Relaxed structures: TiBrCl

The Cl and Br atoms of TiBrCl were arranged in different patterns on the sites that they share. All patterns used one cell of 12 atoms with 8 of these sites, and the atoms and the lattice relaxed.

TiBrCl (F-43m), spin-polarized, relaxed in PBE (VASP):
{"group": "F-43m", "cell": {"a": 6.471}, "sites": [["Br", "4b", 0, 0, 0.5], ["Cl", "4a", 0, 0, 0], ["Ti", "4d", 0.25, 0.25, 0.75]]}
